Relaxed crystal structures

Ba2Cd (I4/mmm), relaxed in r2SCAN+rVV10:
{"group": "I4/mmm", "cell": {"a": 4.246, "c": 15.285}, "sites": [["Ba", "4e", 0, 0, 0.3702], ["Cd", "2a", 0, 0, 0]]}
